Relaxed surfaces of TeSSe2BaSc2 (Cmcm)

Miller indices refer to the conventional cell with roughly a = 4.1 Å, b = 13.6 Å, c = 13.2 Å. A slab's termination, or an adsorbate's site, needn't be the most stable one. Unless it was free, the lattice is the bulk crystal's, which may come from another functional.

A (130) slab (8 Ba, 8 S, 16 Sc, 16 Se and 8 Te atoms), relaxed in r2SCAN:
56
Lattice="9.1677 0 0 0 13.4137 0 0 0 26.6355" pbc="T T F"
S 3.047 10.06 7.937
Ba 9.098 10.06 7.894
Se 6.259 8.073 8.125
Se 6.259 12.048 8.125
Te 0.818 6.74 8.713
Te 0.818 13.38 8.713
Sc 3.685 7.812 8.772
Sc 3.685 12.309 8.772
Sc 7.075 0.884 9.181
Sc 7.075 5.823 9.181
Se 4.477 1.462 9.332
S 7.809 3.353 9.294
Se 4.477 5.245 9.332
Ba 1.802 3.353 9.455
Ba 6.278 10.06 10.868
S 0.209 10.06 10.961
Se 3.524 8.221 11.34
Se 3.524 11.9 11.34
Sc 0.888 7.711 11.566
Sc 0.888 12.409 11.566
Sc 4.299 1.053 11.942
Sc 4.299 5.653 11.942
Te 7.189 6.716 11.855
Te 7.189 13.404 11.855
Se 1.705 1.493 12.356
Se 1.705 5.214 12.356
Ba 8.13 3.353 12.523
S 5.026 3.353 12.631
S 6.573 10.06 14.004
Ba 3.47 10.06 14.112
Se 0.727 8.2 14.279
Se 0.727 11.921 14.279
Sc 7.3 7.76 14.693
Sc 7.3 12.36 14.693
Te 4.41 0.01 14.781
Te 4.41 6.697 14.781
Sc 1.544 1.005 15.07
Sc 1.544 5.702 15.07
Se 8.076 1.514 15.296
Se 8.076 5.193 15.296
S 2.223 3.353 15.675
Ba 5.321 3.353 15.768
Ba 0.629 10.06 17.18
Se 7.122 8.169 17.303
S 3.79 10.06 17.342
Se 7.122 11.952 17.303
Sc 4.524 7.591 17.454
Sc 4.524 12.53 17.454
Te 1.613 0.033 17.923
Sc 7.914 1.105 17.864
Sc 7.914 5.602 17.864
Te 1.613 6.674 17.923
Se 5.34 1.366 18.51
Se 5.34 5.341 18.51
Ba 2.501 3.353 18.742
S 8.553 3.353 18.698

A (134) slab (10 Ba, 10 S, 20 Sc, 20 Se and 10 Te atoms), relaxed in r2SCAN:
70
Lattice="9.1677 0 0 1.9752 18.1156 0 0 0 28.1403" pbc="T T F"
Ba 7.307 0.098 7.942
S 4.383 0.119 8.024
Se 8.792 14.503 8.474
Se 0.934 1.427 8.992
Sc 3.574 1.962 9.329
Te 6.455 3.017 9.575
Te 2.435 12.167 9.676
Se 2.725 4.367 10.057
Ba 6.511 15.936 10.116
Sc 10.575 14.933 10.167
S 3.515 16.063 10.215
Sc 9.346 3.764 10.268
Se 5.14 9.192 10.349
Sc 8.823 12.406 10.441
Se 6.345 12.611 10.882
Ba 5.552 6.102 11.078
Se 9.367 17.378 11.112
S 8.667 5.929 11.17
Sc 0.808 0.081 11.272
Sc 2.835 9.634 11.252
Te 9.033 9.851 11.7
Te 3.639 0.854 11.95
Sc 6.447 1.951 12.324
S 9.719 13.969 12.324
Se 9.113 2.331 12.447
Sc 6.223 10.44 12.437
Ba 3.887 13.794 12.516
Se 2.69 7.265 12.611
Sc 9.244 7.278 13.163
Ba 2.751 4.046 13.404
Se 3.682 10.71 13.404
S 5.844 3.965 13.508
Sc 9.093 16.154 13.53
Se 6.505 15.43 13.567
Te 6.382 7.886 14.07
Te 2.786 16.944 14.07
Se 6.259 0.343 14.574
S 6.92 11.807 14.632
Sc 5.646 17.734 14.61
Se 9.082 5.062 14.736
Ba 10.014 11.726 14.737
Sc 3.52 8.495 14.977
Se 10.074 8.508 15.529
Ba 8.877 1.979 15.624
Sc 6.541 5.332 15.703
Se 3.651 13.441 15.693
S 3.045 1.803 15.816
Sc 6.317 13.822 15.817
Te 9.125 14.918 16.19
Te 3.731 5.922 16.44
Sc 0.761 6.139 16.888
Sc 2.789 15.692 16.869
S 4.097 9.844 16.97
Se 5.372 16.51 17.028
Ba 7.212 9.671 17.063
Se 6.419 3.161 17.259
Sc 3.941 3.366 17.699
Se 7.624 6.581 17.791
Sc 3.418 12.009 17.872
S 2.056 17.825 17.926
Sc 2.189 0.84 17.973
Ba 8.229 17.952 18.025
Se 10.039 11.406 18.083
Te 1.161 3.605 18.464
Te 6.309 12.756 18.565
Sc 9.19 13.81 18.811
Se 2.663 14.345 19.148
Se 3.972 1.269 19.667
S 8.381 15.653 20.116
Ba 5.458 15.675 20.198

A (001) slab (2 Ba, 2 S, 4 Sc, 4 Se and 2 Te atoms), relaxed in r2SCAN with the first 5 atoms held:
14
Lattice="4.1262 0 0 2.0631 6.7631 0 0 0 27.3402" pbc="T T F"
Te 0 0 11.253
Sc 4.126 4.784 12.264
Se 2.063 3.111 12.733
Ba 4.126 1.262 14.607
S 4.126 5.692 14.607
S 2.063 0.998 7.937
Ba 2.063 5.642 8.089
Se 4.126 3.666 9.707
Sc 2.063 1.951 10.164
Se 2.063 3.22 16.321
Sc 4.126 4.869 17.005
Te 2.063 6.758 18.033
Sc 2.063 2.118 18.612
Se 4.126 3.524 19.413

A (112) slab (8 Ba, 8 S, 16 Sc, 16 Se and 8 Te atoms), relaxed in r2SCAN:
56
Lattice="7.0708 0 0 2.4079 15.5638 0 0 0 29.3767" pbc="T T F"
Se 3.52 5.327 7.964
Ba 1.37 2.917 8.191
S 5.635 2.327 9.233
Se 4.45 15.351 9.155
Sc 2.293 7.175 9.324
Se 4.521 11.555 9.608
Te 7.024 5.816 9.678
S 1.682 9.462 9.668
Te 8.028 13.763 9.674
Sc 4.134 0.654 10.154
Sc 4.575 4.408 10.185
Ba 5.905 8.978 10.863
Sc 2.411 11.44 11.089
Sc 5.561 13.293 11.075
Se 2.506 3.01 11.232
Se 3.52 6.539 11.473
Ba 0.258 0.66 11.634
Sc 1.221 5.413 12.381
S 4.163 0.099 12.578
Se 3.526 13.313 12.796
Te 5.885 3.792 13.022
Te 7.026 11.516 12.961
Se 3.465 9.736 13.125
S 7.461 7.543 13.266
Sc 3.411 2.236 13.712
Ba 4.705 6.93 14.489
Se 2.271 4.511 14.647
Se 1.188 1.045 14.73
Sc 8.408 9.461 14.688
Sc 4.53 11.659 14.688
Ba 8.233 14.19 14.888
Sc 7.118 3.32 15.665
S 5.476 13.577 16.111
Se 2.402 11.384 16.252
Te 4.644 1.764 16.355
Te 5.912 9.604 16.416
Se 2.34 7.806 16.581
S 6.367 5.457 16.799
Sc 2.238 0.143 16.996
Ba 3.201 4.896 17.743
Se 2.347 14.581 17.904
Se 0.953 2.545 18.145
Sc 7.377 7.827 18.302
Sc 3.456 9.68 18.288
Ba 7.032 12.142 18.514
Sc 5.954 1.148 19.191
Sc 6.396 4.901 19.222
Te 4.909 7.357 19.702
S 4.185 11.658 19.709
Te 5.914 15.304 19.698
Se 8.416 9.565 19.769
S 4.895 3.229 20.144
Sc 3.574 13.945 20.053
Se 1.416 5.769 20.222
Ba 2.089 2.639 21.186
Se 7.01 0.228 21.413

A (132) slab (8 Ba, 8 S, 16 Sc, 16 Se and 8 Te atoms), relaxed in r2SCAN:
56
Lattice="9.1677 0 0 -3.5963 14.7306 0 0 0 26.3919" pbc="T T F"
Se 2.271 10.08 7.837
S 1.631 0.558 8.339
Ba 4.573 0.507 8.466
Se 7.338 2.047 8.948
Sc -0.03 10.34 8.918
Te 6.29 10.854 8.918
Te 3.695 3.743 9.04
Sc 0.811 2.673 9.123
Se -0.069 5.178 9.096
Ba 2.767 7.068 9.416
Sc 6.552 4.601 9.539
S 5.865 6.958 9.683
Sc 3.493 11.485 9.741
Se 0.884 12.237 10.332
Se -0.049 8.581 10.743
S 4.079 13.61 10.956
Ba -1.993 13.693 10.964
Sc 6.441 8.825 11.153
Sc 7.093 1.311 11.489
Se 4.474 0.762 11.714
Te 3.563 9.642 11.836
Te 0.806 2.332 11.936
Sc 3.714 3.367 12.014
Se 6.338 3.898 12.05
S 2.992 5.761 12.335
Ba -0.083 5.726 12.431
Sc 0.643 10.623 12.516
Se -1.931 10.813 12.939
Se 6.338 7.326 13.453
Sc 3.764 7.516 13.876
Ba 4.49 12.413 13.96
S 1.415 12.378 14.057
Se -1.931 14.241 14.342
Sc 4.289 0.042 14.378
Te 7.197 1.077 14.456
Te 0.844 8.497 14.556
Se 3.53 2.646 14.678
Sc 0.91 2.097 14.903
Sc -2.034 9.314 15.239
Ba 6.4 4.446 15.428
S 0.328 4.529 15.436
Se 4.456 9.558 15.649
Se 3.523 5.902 16.06
Sc 0.914 6.654 16.651
S -1.459 11.181 16.709
Sc -2.145 13.538 16.853
Ba 1.64 11.071 16.976
Sc 7.192 0.735 17.269
Se 4.476 12.961 17.296
Se 0.665 1.362 17.444
Te 0.712 14.396 17.351
Te 7.284 7.285 17.474
Sc 4.437 7.799 17.473
Ba 3.43 2.901 17.926
S 6.372 2.85 18.052
Se 2.136 8.059 18.555

A (110) slab (6 Ba, 6 S, 12 Sc, 12 Se and 6 Te atoms), relaxed in r2SCAN:
42
Lattice="7.0708 0 0 0 13.4137 0 0 0 27.015" pbc="T T F"
S 1.46 10.06 7.712
Se 2.368 1.155 8.393
Se 2.368 5.552 8.393
Sc 1.222 7.793 8.706
Sc 1.222 12.328 8.706
Ba 4.553 10.06 9.179
Ba 0.187 3.353 9.59
Te 5.846 6.857 9.574
Te 5.846 13.264 9.574
Sc 3.362 0.994 10.816
Sc 3.362 5.713 10.816
S 4.294 3.353 10.882
Se 2.368 8.269 10.917
Se 2.368 11.851 10.917
S 6.214 10.06 11.839
Sc 0.046 7.739 12.234
Sc 0.046 12.381 12.234
Se 1.171 1.496 12.342
Se 1.171 5.211 12.342
Ba 3.524 10.06 13.41
Te 4.663 0 13.507
Te 4.663 6.707 13.507
Ba 5.802 3.353 13.605
Se 1.084 8.203 14.673
Se 1.084 11.918 14.673
Sc 2.209 1.032 14.781
Sc 2.209 5.674 14.781
S 3.112 3.353 15.176
Se 6.958 1.562 16.098
Se 6.958 5.145 16.098
S 5.032 10.06 16.133
Sc 5.964 7.701 16.199
Sc 5.964 12.42 16.199
Te 3.48 0.15 17.441
Te 3.48 6.557 17.441
Ba 2.068 10.06 17.425
Ba 4.772 3.353 17.836
Sc 1.033 1.086 18.309
Sc 1.033 5.621 18.309
Se 6.958 7.862 18.622
Se 6.958 12.259 18.622
S 0.795 3.353 19.303

A (131) slab (8 Ba, 8 S, 16 Sc, 16 Se and 8 Te atoms), relaxed in r2SCAN with the first 17 atoms held:
56
Lattice="9.1677 0 0 2.7857 13.7547 0 0 0 27.3176" pbc="T T F"
Se 9.076 10.419 11.698
Sc 6.449 10.79 12.185
Te 3.596 11.734 12.589
Sc 9.911 12.678 12.994
Se 7.284 13.049 13.481
Se 6.29 6.091 13.837
Sc 7.125 3.493 14.031
S 2.994 7.967 14.036
Ba 9.047 7.978 13.985
S 7.795 1.073 14.11
Te 9.978 4.52 14.073
Sc 3.664 5.546 14.116
Ba 1.741 1.061 14.162
Se 4.498 2.948 14.31
Se 6.29 9.745 14.666
Sc 3.664 10.116 15.153
Te 9.978 11.06 15.558
Se 2.691 7.419 7.836
Ba 5.492 9.36 8.022
S 8.613 9.36 7.999
S 4.407 2.735 8.078
Te 6.454 6.027 8.103
Ba 7.352 2.696 8.221
Se 0.926 4.352 8.358
Sc 3.576 4.959 8.383
Sc 9.306 6.995 8.371
Se 2.649 11.24 8.624
Sc 9.238 11.353 9.297
Te 6.358 12.352 9.574
Sc 3.524 13.133 10.187
Se 10.052 13.734 10.423
Ba 2.698 8.681 10.942
S 1.362 1.696 11.016
Ba 4.482 1.702 11.013
Sc 9.91 4.136 11.003
Se 9.12 6.777 10.968
S 5.785 8.655 11.032
Sc 6.473 6.246 11.098
Te 3.594 5.19 11.201
Se 7.287 3.633 11.315
Sc 7.132 12.04 16.051
Se 4.462 12.413 16.437
Se 3.514 5.412 16.799
Sc 4.301 2.806 16.864
Sc 10.1 4.808 16.87
Ba 6.242 7.243 17.034
S 4.934 0.424 17.117
Te 7.2 3.826 17.076
S 9.378 7.27 17.237
Ba 8.02 0.404 17.312
Se 1.728 2.368 17.367
Se 3.461 8.876 17.488
Sc 10.056 9.609 17.983
Te 7.212 10.396 18.605
Sc 4.36 10.978 18.554
Se 11.213 11.498 19.476
